Relaxed structures: P6322 SrTa4O11(10-12) on R-3 CaSnO3(01-12)

1 cell of SrTa4O11(10-12) on 3 of CaSnO3(01-12), with [1-210] along [01-1-1]; the film is strained by +0.6% and −4.0% in the plane and +1.8% along its normal. The learned potential PET-MAD placed the film on the substrate, for up to three pairs of terminations. DFT then relaxed up to 6 Å on each side of the interface, with the rest of the substrate held and the rest of the film rigid, and the same atoms of each slab alone.

The interface (30 Ca, 200 O, 30 Sn, 10 Sr and 40 Ta atoms), relaxed in r2SCAN+rVV10:
310
Lattice="0 5.9958 0 -16.5107 0 0 0 0 53.76" pbc="T T F"
O -15.893 4.533 6.766
O -10.389 4.533 6.766
O -4.886 4.533 6.766
O -14.823 1.416 7.041
O -9.319 1.416 7.041
O -3.816 1.416 7.041
Ca -13.906 3.558 7.047
Ca -8.402 3.558 7.047
Ca -2.899 3.558 7.047
Sn -16.467 0.306 7.417
Sn -10.964 0.306 7.417
Sn -5.46 0.306 7.417
O -12.169 1.908 7.842
O -6.665 1.908 7.842
O -1.162 1.908 7.842
O -12.708 5.287 8.1
O -7.205 5.287 8.1
O -1.701 5.287 8.1
Sn -13.782 0.902 8.799
Sn -8.279 0.902 8.799
Sn -2.775 0.902 8.799
Ca -11.048 3.626 8.913
Ca -5.545 3.626 8.913
Ca -0.041 3.626 8.913
O -15.557 5.937 9.228
O -10.053 5.937 9.228
O -4.55 5.937 9.228
O -14.406 2.862 9.349
O -8.903 2.862 9.349
O -3.399 2.862 9.349
O -13.08 0.979 10.736
O -7.576 0.979 10.736
O -2.072 0.979 10.736
O -11.963 3.858 11.017
O -6.46 3.858 11.017
O -0.956 3.858 11.017
Ca -11.028 0.103 11.219
Ca -5.524 0.103 11.219
Ca -0.021 0.103 11.219
Sn -13.761 2.901 11.298
Sn -8.258 2.901 11.298
Sn -2.754 2.901 11.298
O -14.883 4.468 11.994
O -9.379 4.468 11.994
O -3.876 4.468 11.994
O -15.387 1.834 12.169
O -9.883 1.834 12.169
O -4.38 1.834 12.169
Sn -11.007 3.411 12.856
Sn -5.504 3.411 12.856
Sn 0 3.411 12.856
Ca -13.759 0.2 12.989
Ca -8.255 0.2 12.989
Ca -2.752 0.2 12.989
O -12.797 2.445 13.148
O -7.294 2.445 13.148
O -1.79 2.445 13.148
O -11.673 5.351 13.407
O -6.17 5.351 13.407
O -0.666 5.351 13.407
O -15.845 3.477 14.799
O -10.341 3.477 14.799
O -4.838 3.477 14.799
O -14.721 0.387 15.058
O -9.217 0.387 15.058
O -3.713 0.387 15.058
Ca -13.759 2.633 15.216
Ca -8.255 2.633 15.216
Ca -2.752 2.633 15.216
Sn -11.007 5.417 15.349
Sn -5.504 5.417 15.349
Sn 0 5.417 15.349
O -12.131 0.999 16.036
O -6.628 0.999 16.036
O -1.124 0.999 16.036
O -12.635 4.36 16.211
O -7.131 4.36 16.211
O -1.628 4.36 16.211
Sn -13.759 5.937 16.898
Sn -8.255 5.937 16.898
Sn -2.752 5.937 16.898
Ca -11.007 2.726 17.031
Ca -5.504 2.726 17.031
Ca 0 2.726 17.031
O -15.549 4.971 17.19
O -10.046 4.971 17.19
O -4.542 4.971 17.19
O -14.425 1.881 17.448
O -8.921 1.881 17.448
O -3.418 1.881 17.448
O -13.093 0.007 18.841
O -7.589 0.007 18.841
O -2.086 0.007 18.841
O -11.969 2.913 19.099
O -6.465 2.913 19.099
O -0.962 2.913 19.099
Ca -11.007 5.158 19.258
Ca -5.504 5.158 19.258
Ca 0 5.158 19.258
Sn -13.759 1.947 19.391
Sn -8.255 1.947 19.391
Sn -2.752 1.947 19.391
O -14.883 3.524 20.078
O -9.379 3.524 20.078
O -3.876 3.524 20.078
O -15.387 0.89 20.253
O -9.883 0.89 20.253
O -4.38 0.89 20.253
Sn -11.002 2.474 20.936
Sn -5.503 2.474 20.92
Sn -0.008 2.455 20.965
Ca -13.76 5.222 21.036
Ca -2.751 5.251 21.045
Ca -8.256 5.238 21.081
O -12.79 1.495 21.226
O -7.289 1.492 21.198
O -1.808 1.513 21.266
O -6.132 4.48 21.427
O -11.651 4.446 21.472
O -0.676 4.4 21.537
O -4.913 2.53 22.837
O -10.297 2.575 22.842
O -15.816 2.49 22.894
O -14.759 5.406 23.109
O -3.627 5.43 23.116
Ca -8.268 1.69 23.185
O -9.213 5.61 23.155
Ca -13.737 1.578 23.252
Ca -2.882 1.651 23.37
Sn -10.934 4.537 23.393
Sn -5.494 4.572 23.356
Sn -0.048 4.416 23.481
O -7.25 3.545 23.981
O -12.579 3.316 24.088
O -12.17 0.018 24.211
O -6.611 0.099 24.23
O -1.614 3.298 24.325
O -1.135 5.97 24.429
Sn -13.743 4.742 24.794
Sn -2.807 4.834 25.011
Sn -8.237 5.002 25.048
O -4.558 3.898 25.057
Ca -10.872 1.928 25.2
Ca -5.941 2.178 25.155
O -15.513 3.894 25.209
O -10.022 4.1 25.154
Ca -16.39 1.809 25.335
O -3.806 0.728 25.59
O -8.666 0.961 25.814
O -14.475 0.331 25.855
O -12.602 2.015 26.709
O -7.677 3.67 26.72
O -12.61 4.516 27.038
O -2.277 4.527 26.96
Ta -4.552 0.782 27.312
Ta -13.186 0.281 27.372
O -6.452 1.204 27.406
O -15.637 2.442 27.438
O -10.143 2.566 27.383
Ta -8.31 2.039 27.541
O -5.025 4.948 27.618
O -4.185 2.596 27.677
Sr -16.427 4.796 27.676
Ta -11.779 2.923 28.335
Ta -3.425 4.123 28.541
O -11.726 0.747 28.573
O -14.457 0.154 28.683
O -3.326 0.356 28.677
O -8.913 0.45 28.678
O -0.391 0.893 29.126
Sr -6.963 4.935 29.082
Ta -15.294 2.001 29.202
O -10.994 4.463 29.231
O -13.422 2.709 29.337
O -8.22 2.865 29.385
O -2.425 2.656 29.561
O -1.845 4.899 29.629
Ta -10.36 0.126 29.929
O -16.152 3.569 29.872
Ta -2.031 0.855 30.119
O -10.758 2.139 30.094
O -4.613 4.268 30.091
O -8.94 4.94 30.899
O -15.058 1.357 31.134
Ta -9.262 2.997 31.125
Ta -1.092 3.898 31.185
O -3.528 0.527 31.338
O -8.836 1.212 31.573
O -1.31 1.966 31.629
O -6.379 5.578 31.555
O -11.43 5.921 31.578
O -0.7 5.712 31.672
Sr -12.777 1.988 31.854
Ta -4.53 4.949 31.92
O -2.776 4.051 32.129
O -10.736 3.4 32.38
Ta -16.234 1.191 32.629
O -16.25 3.413 32.638
O -7.975 3.502 32.622
Ta -7.987 5.719 32.629
O -5.233 3.383 32.868
O -13.231 4.029 33.184
Sr -3.232 1.953 33.35
Ta -11.5 4.953 33.335
O -7.159 1.216 33.649
O -15.356 5.703 33.623
O -14.701 1.965 33.719
O -9.646 5.56 33.654
O -4.542 5.863 33.679
O -12.519 0.523 33.982
Ta -6.699 3.006 34.119
Ta -14.967 3.906 34.125
O -0.954 1.352 34.163
O -7.125 4.946 34.311
O -5.259 1.946 35.082
O -11.44 4.348 35.235
Ta -5.683 0.005 35.281
Ta -13.932 0.905 35.279
O -16.375 3.517 35.421
O -2.736 2.57 35.747
O -7.857 2.873 35.719
O -14.196 4.958 35.684
O -13.52 2.695 35.78
O -5.255 4.204 35.754
Sr -9.152 4.957 36.05
Ta -0.889 1.946 36.058
O -15.658 1.043 36.223
O -7.153 0.402 36.519
O -12.667 0.415 36.777
O -4.392 0.504 36.761
Ta -4.404 2.721 36.767
Ta -12.651 4.189 36.768
O -1.65 0.386 37.007
O -9.648 1.031 37.323
Ta -7.917 1.955 37.474
Sr -16.159 4.951 37.489
O -6.063 2.562 37.793
O -11.773 2.705 37.762
O -0.959 2.865 37.818
O -3.576 4.214 37.788
O -11.118 4.963 37.858
O -8.936 3.521 38.121
Ta -3.116 0.008 38.258
Ta -11.384 0.908 38.264
O -13.882 4.35 38.302
O -3.542 1.948 38.45
O -1.676 4.944 39.221
O -7.857 1.35 39.374
Ta -2.1 3.002 39.42
Ta -10.349 3.903 39.418
O -12.792 0.519 39.56
O -10.613 1.96 39.823
O -1.673 1.206 39.893
O -15.664 5.568 39.886
O -9.937 5.693 39.919
O -4.274 5.871 39.858
Sr -5.569 1.959 40.189
Ta -13.816 4.944 40.197
O -12.075 4.041 40.362
O -3.57 3.4 40.658
Ta -9.068 1.191 40.907
O -9.084 3.413 40.916
O -0.809 3.502 40.9
Ta -0.821 5.719 40.907
O -14.578 3.383 41.146
O -6.065 4.029 41.462
Sr -12.493 1.962 41.718
Ta -4.317 4.917 41.719
O -8.155 5.711 41.846
O -16.447 1.171 41.926
O -13.854 5.882 41.932
O -7.503 1.991 42.036
O -2.43 5.568 41.96
O -5.315 0.529 42.214
Ta -16.001 2.978 42.306
O -10.25 1.361 42.435
Ta -7.769 3.963 42.379
O -16.4 4.904 42.587
O -14.644 2.036 43.431
Ta -15.047 0.055 43.515
Ta -6.723 0.945 43.534
O -4.17 4.303 43.566
O -9.17 3.561 43.686
O -0.732 2.866 43.886
O -6.889 4.957 43.94
O -14.439 4.324 44.223
O -12.019 2.614 44.268
O -6.254 2.614 44.28
Sr -1.899 4.939 44.346
O -8.424 0.982 44.477
Ta -10.084 2.045 44.484
O -16.413 0.357 44.791
O -5.152 0.369 44.796
O -13.611 0.599 44.84
Ta -13.658 2.886 45.278
O -10.819 0.229 45.379
Ta -5.457 4.16 45.35
Ta -0.595 2.174 45.6
O -2.246 1.004 45.724
Sr -8.84 4.874 45.732
O -9.925 2.791 46.107
Ta -12.479 0.1 46.163
Ta -4.052 0.916 46.151
O -15.316 2.442 46.163
O -1.455 3.532 46.373
O -4.745 2.617 46.453
O -13.032 4.308 46.49
O -6.721 4.527 46.538
O -4.176 5.177 46.768
O -12.832 1.682 46.993

The strained slab of P6322 SrTa4O11(10-12) alone (110 O, 10 Sr and 40 Ta atoms), relaxed in r2SCAN+rVV10:
160
Lattice="0 5.9958 0 -16.5107 0 0 0 0 33.6" pbc="T T F"
O -12.488 1.69 6.578
O -4.668 5.171 6.821
O -2.095 4.587 7.048
O -4.028 2.622 7.124
O -12.273 4.322 7.105
O -7.373 3.533 7.171
Ta -12.849 0.111 7.404
Ta -4.742 0.926 7.406
O -10.009 2.443 7.417
O -15.399 2.811 7.47
Sr -16.479 4.896 7.848
O -6.515 1.048 7.942
Ta -8.209 2.173 7.966
O -14.493 0.257 8.229
Ta -3.355 4.174 8.227
Ta -11.661 2.887 8.301
O -8.911 0.357 8.764
O -3.653 0.388 8.769
O -11.76 0.622 8.765
O -0.389 1.003 9.102
Ta -15.233 2.063 9.092
Sr -6.916 4.943 9.21
O -2.547 2.63 9.304
O -13.307 2.65 9.316
O -10.878 4.349 9.341
O -1.924 4.973 9.64
O -8.077 2.872 9.673
O -16.149 3.58 9.905
Ta -10.28 0.066 10.045
O -4.637 4.321 9.988
Ta -2.089 0.955 10.051
O -10.675 2.061 10.129
O -8.916 4.916 10.979
O -15.066 1.371 11.133
Ta -1.048 3.971 11.203
Ta -9.3 2.986 11.269
O -3.503 0.541 11.352
O -1.297 1.995 11.545
O -8.874 1.179 11.643
O -6.376 5.585 11.593
O -11.455 5.898 11.634
O -0.668 5.715 11.745
Sr -12.811 1.977 11.854
Ta -4.509 4.926 11.854
O -2.783 4.019 12.081
O -10.73 3.407 12.413
Ta -16.228 1.197 12.663
O -16.244 3.42 12.672
O -7.969 3.509 12.655
Ta -7.981 5.726 12.662
O -5.227 3.39 12.902
O -13.225 4.036 13.217
Sr -3.226 1.96 13.383
Ta -11.495 4.959 13.368
O -7.153 1.223 13.683
O -9.64 5.566 13.687
O -15.35 5.71 13.657
O -4.536 5.869 13.712
O -14.695 1.972 13.752
O -12.513 0.529 14.015
O -0.948 1.359 14.197
Ta -6.693 3.012 14.152
Ta -14.961 3.912 14.159
O -7.119 4.953 14.345
O -5.253 1.953 15.115
Ta -5.678 0.011 15.314
Ta -13.926 0.912 15.312
O -11.434 4.354 15.268
O -16.369 3.523 15.454
O -14.19 4.964 15.717
O -2.73 2.577 15.78
O -13.514 2.701 15.814
O -7.851 2.88 15.753
O -5.25 4.21 15.787
Ta -0.883 1.953 16.091
Sr -9.146 4.963 16.083
O -15.652 1.049 16.257
O -7.147 0.409 16.552
O -12.661 0.422 16.811
O -4.386 0.511 16.794
Ta -4.398 2.728 16.801
Ta -12.645 4.195 16.802
O -1.644 0.392 17.041
O -9.642 1.038 17.357
Ta -7.911 1.961 17.508
Sr -16.153 4.957 17.522
O -6.057 2.569 17.826
O -11.767 2.712 17.796
O -3.57 4.221 17.822
O -0.953 2.871 17.851
O -11.112 4.969 17.891
O -8.93 3.527 18.154
Ta -3.11 0.014 18.291
Ta -11.378 0.914 18.297
O -13.876 4.357 18.336
O -3.536 1.955 18.484
O -1.67 4.951 19.254
O -7.851 1.357 19.407
Ta -2.095 3.009 19.453
Ta -10.343 3.91 19.451
O -12.786 0.525 19.593
O -1.667 1.212 19.926
O -10.607 1.966 19.856
O -15.658 5.575 19.919
O -4.268 5.877 19.892
O -9.931 5.699 19.953
Sr -5.563 1.965 20.222
Ta -13.81 4.951 20.23
O -12.069 4.047 20.396
O -3.564 3.407 20.691
Ta -9.062 1.197 20.941
O -9.078 3.42 20.95
O -0.803 3.509 20.933
Ta -0.815 5.726 20.94
O -14.572 3.39 21.18
O -6.059 4.036 21.495
Sr -12.487 1.969 21.752
Ta -4.311 4.924 21.753
O -8.149 5.717 21.88
O -16.442 1.178 21.959
O -2.425 5.574 21.993
O -13.849 5.888 21.965
O -7.497 1.998 22.069
O -5.309 0.536 22.248
Ta -15.995 2.985 22.339
Ta -7.763 3.97 22.413
O -10.245 1.367 22.469
O -16.394 4.91 22.621
Ta -15.041 0.061 23.548
O -14.638 2.042 23.464
Ta -6.717 0.951 23.567
O -4.164 4.309 23.599
O -9.164 3.568 23.72
O -0.726 2.872 23.919
O -6.883 4.964 23.973
O -12.014 2.62 24.302
O -6.248 2.621 24.314
O -14.433 4.331 24.256
Sr -1.893 4.946 24.379
O -8.418 0.988 24.51
Ta -10.078 2.051 24.518
O -16.407 0.364 24.824
O -5.146 0.375 24.829
O -13.605 0.606 24.873
Ta -13.652 2.893 25.311
O -10.814 0.235 25.413
Ta -5.451 4.167 25.383
Ta -0.589 2.18 25.634
O -2.24 1.011 25.757
Sr -8.834 4.88 25.765
O -9.919 2.797 26.14
Ta -12.473 0.107 26.196
Ta -4.046 0.923 26.185
O -15.31 2.449 26.197
O -1.449 3.539 26.406
O -4.739 2.624 26.486
O -13.026 4.314 26.523
O -6.715 4.533 26.571
O -4.17 5.184 26.801
O -12.826 1.689 27.026

The interface (30 Ca, 200 O, 30 Sn, 10 Sr and 40 Ta atoms), relaxed in r2SCAN+rVV10:
310
Lattice="0 5.9958 0 -16.5107 0 0 0 0 56" pbc="T T F"
O -15.893 4.533 7.237
O -10.389 4.533 7.237
O -4.886 4.533 7.237
O -14.823 1.416 7.512
O -9.319 1.416 7.512
O -3.816 1.416 7.512
Ca -13.906 3.558 7.517
Ca -8.402 3.558 7.517
Ca -2.899 3.558 7.517
Sn -16.467 0.306 7.888
Sn -10.964 0.306 7.888
Sn -5.46 0.306 7.888
O -12.169 1.908 8.312
O -6.665 1.908 8.312
O -1.162 1.908 8.312
O -12.708 5.287 8.57
O -7.205 5.287 8.57
O -1.701 5.287 8.57
Sn -13.782 0.902 9.27
Sn -8.279 0.902 9.27
Sn -2.775 0.902 9.27
Ca -11.048 3.626 9.384
Ca -5.545 3.626 9.384
Ca -0.041 3.626 9.384
O -15.557 5.937 9.699
O -10.053 5.937 9.699
O -4.55 5.937 9.699
O -14.406 2.862 9.82
O -8.903 2.862 9.82
O -3.399 2.862 9.82
O -13.08 0.979 11.207
O -7.576 0.979 11.207
O -2.072 0.979 11.207
O -11.963 3.858 11.487
O -6.46 3.858 11.487
O -0.956 3.858 11.487
Ca -11.028 0.103 11.69
Ca -5.524 0.103 11.69
Ca -0.021 0.103 11.69
Sn -13.761 2.901 11.768
Sn -8.258 2.901 11.768
Sn -2.754 2.901 11.768
O -14.883 4.468 12.465
O -9.379 4.468 12.465
O -3.876 4.468 12.465
O -15.387 1.834 12.64
O -9.883 1.834 12.64
O -4.38 1.834 12.64
Sn -11.007 3.411 13.327
Sn -5.504 3.411 13.327
Sn 0 3.411 13.327
Ca -13.759 0.2 13.46
Ca -8.255 0.2 13.46
Ca -2.752 0.2 13.46
O -12.797 2.445 13.619
O -7.294 2.445 13.619
O -1.79 2.445 13.619
O -11.673 5.351 13.877
O -6.17 5.351 13.877
O -0.666 5.351 13.877
O -15.845 3.477 15.27
O -10.341 3.477 15.27
O -4.838 3.477 15.27
O -14.721 0.387 15.528
O -9.217 0.387 15.528
O -3.713 0.387 15.528
Ca -13.759 2.633 15.687
Ca -8.255 2.633 15.687
Ca -2.752 2.633 15.687
Sn -11.007 5.417 15.82
Sn -5.504 5.417 15.82
Sn 0 5.417 15.82
O -12.131 0.999 16.507
O -6.628 0.999 16.507
O -1.124 0.999 16.507
O -12.635 4.36 16.682
O -7.131 4.36 16.682
O -1.628 4.36 16.682
Sn -13.759 5.937 17.369
Sn -8.255 5.937 17.369
Sn -2.752 5.937 17.369
Ca -11.007 2.726 17.502
Ca -5.504 2.726 17.502
Ca 0 2.726 17.502
O -15.549 4.971 17.66
O -10.046 4.971 17.66
O -4.542 4.971 17.66
O -14.425 1.881 17.919
O -8.921 1.881 17.919
O -3.418 1.881 17.919
O -13.093 0.007 19.311
O -7.589 0.007 19.311
O -2.086 0.007 19.311
O -11.969 2.913 19.57
O -6.465 2.913 19.57
O -0.962 2.913 19.57
Ca -11.007 5.158 19.729
Ca -5.504 5.158 19.729
Ca 0 5.158 19.729
Sn -13.759 1.947 19.862
Sn -8.255 1.947 19.862
Sn -2.752 1.947 19.862
O -14.883 3.524 20.549
O -9.379 3.524 20.549
O -3.876 3.524 20.549
O -15.387 0.89 20.724
O -9.883 0.89 20.724
O -4.38 0.89 20.724
Sn -11.003 2.45 21.402
Sn -5.502 2.485 21.445
Sn -0.011 2.455 21.394
Ca -13.711 5.221 21.482
Ca -8.23 5.259 21.5
Ca -2.788 5.258 21.546
O -12.812 1.493 21.693
O -7.288 1.536 21.731
O -1.793 1.483 21.682
O -0.707 4.405 21.945
O -6.13 4.455 21.949
O -11.652 4.389 21.953
O -15.93 2.498 23.34
O -10.336 2.457 23.307
O -4.783 2.642 23.409
O -14.707 5.416 23.525
O -9.114 5.385 23.514
Ca -13.843 1.585 23.706
Ca -2.744 1.774 23.731
O -3.701 5.446 23.661
Ca -8.243 1.699 23.891
Sn -10.88 4.425 23.86
Sn -0.024 4.484 23.859
Sn -5.529 4.555 23.904
O -12.619 3.232 24.646
O -12.106 5.889 24.591
O -6.564 0.149 24.688
O -0.952 0.107 24.675
O -7.04 3.455 24.744
O -1.712 3.546 24.79
Sn -13.754 4.736 25.225
Sn -8.259 4.997 25.428
Sn -2.704 5.199 25.485
Ca -11.034 1.856 25.605
O -9.905 3.835 25.578
O -15.53 3.895 25.556
Ca -0.302 2.019 25.82
O -3.068 1.102 25.928
Ca -5.374 1.826 25.921
O -9.184 0.702 25.955
O -4.611 4.383 26.027
O -13.964 0.513 26.279
O -7.205 4.769 27.203
O -13.662 4.144 27.503
O -2.292 4.395 27.518
O -7.114 1.774 27.694
Ta -5.483 4.815 27.78
Ta -13.302 0.042 28.016
O -4.707 0.591 28.064
O -16.206 3.11 28.098
O -10.92 2.941 28.23
Sr -9.385 1.006 28.36
O -13.522 1.816 28.529
O -4.993 3.206 28.632
O -11.58 5.671 28.622
Ta -1.081 4.115 28.83
Ta -14.411 3.337 29.142
Ta -6.221 1.685 29.264
O -14.622 5.537 29.3
O -0.798 5.884 29.387
O -6.227 5.556 29.516
Ta -10.923 3.915 29.749
O -9.274 4.917 29.768
Sr -2.984 1.055 29.86
O -12.909 3.7 30.242
O -1.739 3.133 30.294
O -7.175 3.243 30.283
O -7.829 0.994 30.369
O -15.287 1.824 30.365
O -10.055 2.427 30.645
O -15.77 4.067 30.641
Ta -15.83 0.109 30.823
Ta -7.606 5.015 30.825
O -4.993 1.644 30.892
O -0.831 1.059 31.693
Ta -8.644 2.047 31.919
O -11.079 4.62 31.868
Ta -0.405 2.991 31.977
O -6.197 5.431 32.132
O -14.725 0.03 32.369
O -3.3 0.363 32.359
O -8.389 3.983 32.373
O -0.82 4.766 32.427
O -9.02 0.274 32.468
Ta -5.214 1.027 32.697
Sr -13.286 4.017 32.679
O -6.919 1.927 32.879
O -15.473 2.576 33.166
Ta -1.711 0.258 33.414
O -1.723 2.475 33.408
O -9.959 2.564 33.424
Ta -9.975 4.786 33.415
O -4.465 2.593 33.654
O -12.978 1.948 33.97
Ta -14.708 1.024 34.121
Sr -6.467 4.024 34.136
O -10.853 0.274 34.409
O -0.053 0.417 34.44
O -2.539 4.76 34.435
O -5.156 0.114 34.465
O -11.508 4.012 34.505
O -13.69 5.454 34.768
Ta -11.242 2.071 34.911
Ta -3 2.971 34.905
O -8.744 4.625 34.949
O -2.573 1.031 35.097
O -4.439 4.03 35.868
O -14.769 1.629 36.021
Ta -12.277 5.072 36.065
Ta -4.015 5.972 36.067
O -9.834 2.46 36.207
O -12.013 1.019 36.47
O -4.443 1.773 36.54
O -1.841 3.104 36.505
O -6.962 3.407 36.533
O -12.689 3.282 36.566
Sr -0.546 1.02 36.836
Ta -8.81 4.03 36.844
O -10.551 4.934 37.009
O -2.546 5.575 37.305
O -5.306 5.473 37.547
Ta -13.558 1.788 37.554
Ta -5.294 3.256 37.553
O -13.542 5.562 37.563
O -8.048 5.591 37.793
O -0.05 4.946 38.109
Sr -10.05 1.026 38.275
Ta -1.781 4.022 38.26
O -14.436 3.272 38.548
O -15.091 1.014 38.644
O -6.122 1.762 38.574
O -8.739 3.112 38.604
O -3.636 3.415 38.578
O -0.762 2.456 38.907
Ta -14.825 5.069 39.05
Ta -6.583 5.969 39.044
O -12.327 1.627 39.088
O -6.156 4.029 39.236
O -8.022 1.033 40.007
Ta -15.86 2.074 40.204
Ta -7.598 2.974 40.206
O -1.841 4.627 40.16
O -13.417 5.458 40.346
O -5.425 0.106 40.644
O -15.596 4.017 40.609
O -16.272 0.284 40.705
O -10.545 0.408 40.672
O -8.026 4.771 40.679
Ta -12.393 1.032 40.983
Sr -4.129 4.018 40.975
O -14.134 1.936 41.148
O -6.128 2.576 41.444
Ta -8.877 0.258 41.693
O -8.889 2.475 41.686
O -0.615 2.564 41.702
Ta -0.63 4.786 41.693
O -11.631 2.593 41.932
O -3.633 1.948 42.248
Ta -5.311 1.016 42.421
Sr -13.795 3.988 42.493
O -1.504 0.307 42.602
O -7.304 0.404 42.719
O -9.795 4.808 42.717
O -12.396 0.081 42.76
O -2.145 3.986 42.828
O -4.397 5.378 43.031
Ta -10.202 3.006 43.112
Ta -1.965 2.015 43.235
O -15.947 4.594 43.255
O -9.805 1.089 43.408
O -5.496 1.534 44.19
Ta -11.249 0.023 44.253
O -11.455 4.003 44.364
Ta -3.053 4.947 44.404
O -0.516 2.357 44.52
O -2.808 0.942 44.737
O -8.936 3.192 44.793
O -3.422 3.18 44.853
O -11.777 1.711 44.974
Sr -7.601 1.21 45.078
O -14.142 3.394 45.074
Ta -16.215 3.899 45.293
O -1.296 4.932 45.351
O -12.607 5.458 45.651
O -9.746 5.869 45.679
Ta -4.418 1.628 46.011
O -4.171 5.422 45.977
Ta -12.598 3.174 46.102
O -5.639 3.123 46.276
Ta -9.292 4.202 46.325
O -15.45 5.794 46.254
Sr -1.129 1.11 46.668
O -6.078 0.684 46.798
O -16.233 3.104 46.905
Ta -13.788 5.929 46.965
O -10.826 3.482 47.082
Ta -5.662 4.804 47.187
O -13.167 1.7 47.267
O -7.788 4.451 47.302
O -3.263 1.796 47.362
O -13.354 4.31 47.744
O -4.98 4.671 48.764

The strained slab of P6322 SrTa4O11(10-12) alone (110 O, 10 Sr and 40 Ta atoms), relaxed in r2SCAN+rVV10:
160
Lattice="0 5.9958 0 -16.5107 0 0 0 0 35.84" pbc="T T F"
O -5.609 4.664 6.713
O -13.737 4.271 7.753
O -7.349 1.775 8.136
O -13.927 1.665 8.23
O -2.806 4.432 8.194
Ta -4.91 4.789 8.283
O -16.256 3.466 8.403
Ta -13.287 5.897 8.507
O -10.88 3.058 8.597
O -4.504 0.672 8.68
Sr -9.482 1.081 8.855
O -4.964 3.107 9.174
Ta -1.286 4.171 9.156
O -11.649 5.738 9.28
Ta -14.485 3.149 9.355
Ta -6.179 1.608 9.474
O -6.408 5.41 9.507
O -0.851 5.845 9.807
O -14.404 5.457 9.883
O -9.277 4.883 10.14
Ta -10.893 3.869 10.203
Sr -2.985 1.179 10.406
O -12.953 3.341 10.428
O -15.337 1.689 10.481
O -7.153 3.148 10.659
O -1.676 3.177 10.693
O -7.774 0.919 10.762
O -10.054 2.341 10.997
O -15.659 3.989 11.083
Ta -7.518 4.924 11.088
Ta -15.845 0.011 11.203
O -5.104 1.546 11.29
O -0.782 1.075 12.069
O -11.152 4.575 12.223
Ta -8.598 2.004 12.279
Ta -0.402 3.001 12.359
O -6.158 5.357 12.431
O -14.713 0.07 12.715
O -3.296 0.379 12.747
O -8.416 3.979 12.675
O -0.792 4.799 12.758
O -9.091 0.288 12.87
Sr -13.328 3.98 12.98
Ta -5.254 1.012 13.065
O -6.954 1.881 13.34
O -15.474 2.571 13.527
Ta -1.712 0.253 13.776
O -1.724 2.47 13.77
O -9.96 2.559 13.786
Ta -9.976 4.781 13.777
O -4.466 2.588 14.016
O -12.979 1.943 14.332
Ta -14.709 1.019 14.483
Sr -6.467 4.019 14.497
O -5.157 0.109 14.826
O -10.853 0.269 14.771
O -0.053 0.412 14.801
O -2.54 4.755 14.797
O -11.508 4.007 14.866
O -13.691 5.449 15.129
Ta -11.243 2.066 15.273
Ta -3 2.966 15.266
O -8.745 4.62 15.311
O -2.574 1.026 15.459
O -4.44 4.026 16.229
O -14.77 1.624 16.382
Ta -12.278 5.067 16.427
Ta -4.016 5.967 16.428
O -9.835 2.455 16.569
O -12.013 1.014 16.831
O -4.443 1.768 16.901
O -1.842 3.099 16.867
O -12.69 3.277 16.928
O -6.963 3.402 16.895
Sr -0.547 1.015 17.197
Ta -8.81 4.025 17.206
O -10.552 4.929 17.371
O -2.546 5.569 17.666
Ta -13.559 1.783 17.916
Ta -5.295 3.251 17.915
O -5.307 5.468 17.909
O -13.543 5.557 17.925
O -8.049 5.586 18.155
O -0.051 4.941 18.471
Sr -10.05 1.021 18.636
Ta -1.781 4.017 18.622
O -6.123 1.758 18.936
O -14.436 3.267 18.91
O -3.636 3.41 18.94
O -15.091 1.009 19.005
O -8.74 3.107 18.965
O -0.763 2.451 19.268
O -12.327 1.622 19.45
Ta -14.826 5.064 19.412
Ta -6.583 5.964 19.405
O -6.157 4.024 19.598
O -8.023 1.028 20.368
O -1.842 4.622 20.521
Ta -15.861 2.069 20.566
Ta -7.598 2.969 20.567
O -13.418 5.453 20.708
O -5.425 0.101 21.006
O -10.546 0.404 21.034
O -15.596 4.012 20.97
O -8.026 4.766 21.04
O -16.273 0.279 21.067
Ta -12.393 1.028 21.345
Sr -4.13 4.013 21.336
O -14.135 1.931 21.51
O -6.129 2.571 21.805
O -8.89 2.47 22.048
Ta -8.878 0.253 22.054
O -0.615 2.559 22.064
Ta -0.631 4.781 22.055
O -11.632 2.588 22.294
O -3.634 1.943 22.61
Ta -5.312 1.011 22.782
Sr -13.796 3.983 22.854
O -1.504 0.302 22.963
O -12.397 0.076 23.122
O -7.304 0.399 23.08
O -9.796 4.803 23.079
O -2.146 3.981 23.19
O -4.397 5.373 23.392
Ta -10.203 3.001 23.474
Ta -1.965 2.01 23.597
O -15.947 4.589 23.617
O -9.806 1.084 23.77
Ta -11.25 0.018 24.615
O -5.497 1.529 24.552
O -11.456 3.998 24.725
Ta -3.054 4.942 24.766
O -0.517 2.352 24.882
O -2.808 0.937 25.099
O -8.937 3.187 25.154
O -3.422 3.175 25.215
O -11.778 1.706 25.335
Sr -7.601 1.205 25.44
O -14.143 3.389 25.436
Ta -16.215 3.894 25.655
O -1.296 4.927 25.713
O -12.608 5.454 26.012
O -9.747 5.864 26.04
O -4.172 5.417 26.338
Ta -4.419 1.623 26.373
Ta -12.599 3.169 26.463
O -5.639 3.118 26.637
O -15.45 5.789 26.616
Ta -9.293 4.197 26.686
Sr -1.13 1.105 27.029
O -6.078 0.678 27.16
O -16.234 3.099 27.266
Ta -13.789 5.924 27.327
O -10.827 3.478 27.444
Ta -5.663 4.799 27.549
O -13.168 1.695 27.628
O -3.264 1.791 27.723
O -7.788 4.446 27.664
O -13.355 4.305 28.105
O -4.981 4.666 29.125
